Relaxed surfaces of ScTi2N2 (Immm)

Miller indices refer to the conventional cell with roughly a = 3.1 Å, b = 4.2 Å, c = 9.6 Å. A slab's termination, or an adsorbate's site, needn't be the most stable one. Unless it was free, the lattice is the bulk crystal's, which may come from another functional.

A (015) slab (12 N, 6 Sc and 12 Ti atoms), relaxed in r2SCAN:
30
Lattice="3.1107 0 0 1.5554 11.3787 0 0 0 25.5347" pbc="T T F"
Ti 1.555 8.691 7.657
N 1.555 10.462 8.335
Sc 1.555 3.663 8.586
N 3.111 7.963 8.557
Ti 3.111 0.907 9.152
Ti 3.111 9.932 9.514
N 3.111 2.939 9.839
Sc 1.555 7.165 10.07
N 1.555 0.396 10.421
Ti 3.111 4.679 10.996
Ti 1.555 2.326 11.107
N 3.111 6.627 11.608
Sc 1.555 11.17 11.946
N 1.555 4.084 12.224
Ti 3.111 8.43 12.634
Ti 1.555 6.065 12.9
N 3.111 10.411 13.31
Sc 3.111 3.326 13.589
N 1.555 7.868 13.927
Ti 1.555 0.791 14.428
Ti 1.555 9.816 14.539
N 1.555 2.721 15.114
Sc 3.111 7.33 15.465
N 3.111 0.177 15.696
Ti 1.555 4.563 16.021
Ti 3.111 2.21 16.382
Sc 3.111 10.833 16.949
N 1.555 6.532 16.977
N 3.111 4.033 17.199
Ti 3.111 5.804 17.878

A (105) slab (28 N, 14 Sc and 28 Ti atoms), relaxed in r2SCAN:
70
Lattice="4.1263 0 0 0 18.2798 0 0 0 26.3404" pbc="T T F"
Sc 0 0.189 7.545
N 0 2.241 7.968
N 2.063 11.496 7.971
Ti 0 11.61 8.195
Ti 2.063 2.327 8.279
Ti 0 4.147 8.535
N 2.063 4.34 8.515
Ti 2.063 13.385 8.54
N 0 13.527 8.522
Sc 2.063 6.458 9.139
Sc 0 15.604 9.157
N 2.063 8.633 9.633
N 0 17.793 9.56
Ti 2.063 10.663 9.821
Ti 2.063 17.94 9.782
Ti 0 8.702 9.871
Ti 0 1.627 10.046
N 0 10.75 10.06
N 2.063 1.686 10.221
Sc 0 12.976 10.749
Sc 2.063 3.837 10.763
N 2.063 5.999 11.251
N 0 15.152 11.271
Ti 0 6.125 11.407
Ti 2.063 15.276 11.434
Ti 0 17.223 11.604
Ti 2.063 8.041 11.661
N 0 8.19 11.815
N 2.063 17.311 11.793
Sc 2.063 1.193 12.367
Sc 0 10.341 12.352
N 2.063 3.385 12.929
N 0 12.5 12.902
Ti 0 3.455 13.096
Ti 2.063 12.606 13.097
Ti 2.063 5.437 13.244
Ti 0 14.565 13.243
N 0 5.507 13.411
N 2.063 14.672 13.438
Sc 0 7.699 13.973
Sc 2.063 16.831 13.989
N 2.063 0.703 14.525
N 0 9.861 14.547
Ti 0 0.852 14.68
Ti 2.063 9.949 14.736
Ti 2.063 2.767 14.934
Ti 0 11.896 14.907
N 0 2.894 15.089
N 2.063 12.02 15.069
Sc 0 5.055 15.577
Sc 2.063 14.196 15.591
N 0 7.206 16.12
Ti 2.063 7.265 16.295
N 2.063 16.422 16.281
Ti 2.063 0.19 16.47
Ti 0 16.509 16.52
Ti 0 9.232 16.558
N 0 0.259 16.708
N 2.063 9.379 16.78
Sc 0 2.434 17.202
Sc 2.063 11.568 17.184
N 0 4.552 17.825
Ti 2.063 4.745 17.806
N 2.063 13.645 17.819
Ti 0 13.787 17.8
Ti 0 6.565 18.062
Ti 2.063 15.562 18.145
N 2.063 6.651 18.372
N 0 15.676 18.369
Sc 2.063 8.703 18.795

A (014) slab (20 N, 10 Sc and 20 Ti atoms), relaxed in r2SCAN with the first 21 atoms held:
50
Lattice="3.1107 0 0 0 19.0961 0 0 0 26.2841" pbc="T T F"
Sc 1.555 6.501 11.067
N 1.555 13.456 11.422
Ti 1.555 1.434 11.571
Ti 0 3.804 11.601
N 0 10.878 11.75
Sc 0 17.832 12.104
N 0 5.691 12.459
Ti 0 12.765 12.608
Ti 1.555 15.135 12.638
N 1.555 3.113 12.787
Sc 1.555 10.068 13.142
N 1.555 17.022 13.497
Ti 1.555 5 13.646
Ti 0 7.37 13.676
N 0 14.444 13.825
Sc 0 2.303 14.18
N 0 9.257 14.535
Ti 0 16.332 14.684
Ti 1.555 18.701 14.713
N 1.555 6.68 14.862
Sc 1.555 13.634 15.217
Ti 0 15.849 7.646
Sc 0 10.655 8.114
N 1.555 15.049 8.49
N 0 17.558 8.472
Ti 1.555 8.057 8.574
Sc 1.555 2.937 9.133
N 1.555 9.881 9.377
Ti 0 0.195 9.482
N 0 7.33 9.614
Ti 1.555 16.925 9.595
Sc 0 14.153 9.941
N 0 2.144 10.355
Ti 0 9.185 10.605
Ti 1.555 11.552 10.587
N 1.555 18.658 10.701
N 1.555 1.472 15.587
Ti 1.555 8.62 15.711
Ti 0 10.956 15.658
N 0 17.99 15.931
Sc 0 5.865 16.265
Ti 1.555 3.193 16.702
N 0 12.826 16.737
Ti 0 0.839 16.811
N 1.555 10.319 16.789
Sc 1.555 17.176 17.142
Ti 1.555 12.043 17.588
N 0 2.567 17.829
N 1.555 5.104 17.773
Ti 0 4.298 18.622

A (017) slab (16 N, 8 Sc and 16 Ti atoms), relaxed in r2SCAN with the first 15 atoms held:
40
Lattice="3.1107 0 0 1.5554 15.2196 0 0 0 25.7709" pbc="T T F"
N 1.555 5.309 11.357
Ti 3.111 9.658 11.356
Sc 3.111 0.885 11.584
Ti 1.555 7.332 11.811
N 3.111 11.681 11.81
N 1.555 9.225 12.659
Ti 3.111 13.574 12.658
Sc 3.111 4.801 12.885
N 1.555 0.377 13.112
Ti 1.555 11.248 13.113
Ti 1.555 2.27 13.96
N 1.555 13.14 13.96
Sc 3.111 8.716 14.187
N 1.555 4.293 14.414
Ti 1.555 15.163 14.415
Ti 1.555 13.267 7.619
Sc 1.555 4.513 7.825
N 1.555 15.113 8.07
N 3.111 12.662 8.615
Ti 3.111 1.799 8.705
Sc 1.555 8.179 9.055
N 3.111 3.896 9.155
Ti 3.111 14.726 9.298
N 1.555 1.426 10.023
Ti 3.111 5.75 10.072
Sc 1.555 12.08 10.218
Ti 1.555 3.419 10.485
N 3.111 7.77 10.465
N 3.111 1.821 15.291
Ti 1.555 6.177 15.278
Sc 3.111 12.729 15.563
N 1.555 8.188 15.704
Ti 3.111 3.898 15.773
N 3.111 5.804 16.433
Ti 1.555 10.077 16.48
Sc 1.555 1.276 16.647
Ti 3.111 7.806 16.927
N 1.555 12.136 17.176
N 3.111 9.661 17.735
Ti 3.111 11.513 18.158

A (125) slab (16 N, 8 Sc and 16 Ti atoms), relaxed in r2SCAN:
40
Lattice="7.0063 0 0 -2.9283 6.8672 0 0 0 25.2859" pbc="T T F"
Ti 4.559 1.907 7.617
N 6.42 1.351 7.842
Sc 1.594 0.945 8.16
N 3.816 0.401 8.581
Ti 2.571 3.755 8.759
N 4.465 3.292 8.989
Ti 2.813 6.786 9.009
Sc -0.45 2.805 9.467
N 1.71 2.316 9.848
Ti 0.434 5.831 10.019
Ti 3.708 1.728 10.236
N 2.384 5.229 10.252
Sc 4.517 4.738 10.704
N -0.358 4.257 11.132
Ti 1.254 0.851 11.282
Ti 1.63 3.674 11.423
N 3.223 0.289 11.592
Sc 2.445 6.657 12.024
N -2.413 6.175 12.441
Ti -0.829 2.823 12.578
Ti -0.442 5.598 12.708
N 1.142 2.245 12.845
Sc 3.289 1.763 13.262
N 5.44 1.264 13.694
Ti 4.105 4.747 13.863
Ti 0.402 0.703 14.004
N -0.914 4.163 14.154
Sc 1.217 3.682 14.582
N 3.351 3.192 15.034
Ti 2.027 6.693 15.05
Ti 5.301 2.589 15.267
N 4.025 6.105 15.437
Sc -0.821 5.616 15.818
Ti 2.922 1.635 16.277
N 1.27 5.129 16.297
Ti 3.163 4.665 16.527
N 4.847 1.152 16.704
Sc 0.062 0.608 17.126
N 2.243 0.203 17.444
Ti 1.176 6.514 17.668

A (035) slab (20 N, 10 Sc and 20 Ti atoms), relaxed in r2SCAN:
50
Lattice="3.1107 0 0 1.5554 17.7186 0 0 0 26.2027" pbc="T T F"
Ti 1.555 12.329 7.56
N 1.555 0.832 8.135
Sc 3.111 14.892 8.077
N 3.111 11.226 8.211
Ti 3.111 7.226 8.669
Ti 1.555 17.658 8.698
N 1.555 13.671 9.018
Sc 1.555 9.926 9.156
N 1.555 6.142 9.296
Ti 1.555 2.071 9.646
Ti 3.111 12.555 9.875
N 3.111 8.584 10.105
Sc 3.111 4.835 10.286
N 3.111 0.997 10.491
Ti 1.555 14.753 10.787
Ti 1.555 7.484 10.961
N 1.555 3.512 11.194
Sc 3.111 17.438 11.536
N 3.111 13.636 11.633
Ti 3.111 9.636 11.913
Ti 3.111 2.402 12.009
N 1.555 16.101 12.383
Sc 1.555 12.312 12.553
N 1.555 8.528 12.728
Ti 1.555 4.539 13.019
Ti 3.111 14.981 13.184
N 3.111 10.991 13.475
Sc 3.111 7.207 13.65
N 3.111 3.419 13.819
Ti 1.555 17.118 14.193
Ti 1.555 9.884 14.289
N 1.555 5.883 14.569
Sc 1.555 2.081 14.666
N 3.111 16.008 15.009
Ti 3.111 12.036 15.242
Ti 3.111 4.767 15.416
N 3.111 0.804 15.711
Sc 1.555 14.685 15.916
N 1.555 10.936 16.098
Ti 1.555 6.964 16.328
Ti 3.111 17.449 16.557
N 3.111 13.378 16.907
Sc 3.111 9.594 17.047
N 3.111 5.849 17.184
Ti 3.111 1.862 17.505
Ti 1.555 12.293 17.534
N 1.555 8.293 17.991
N 1.555 0.969 18.068
Sc 1.555 4.628 18.125
Ti 3.111 7.19 18.642
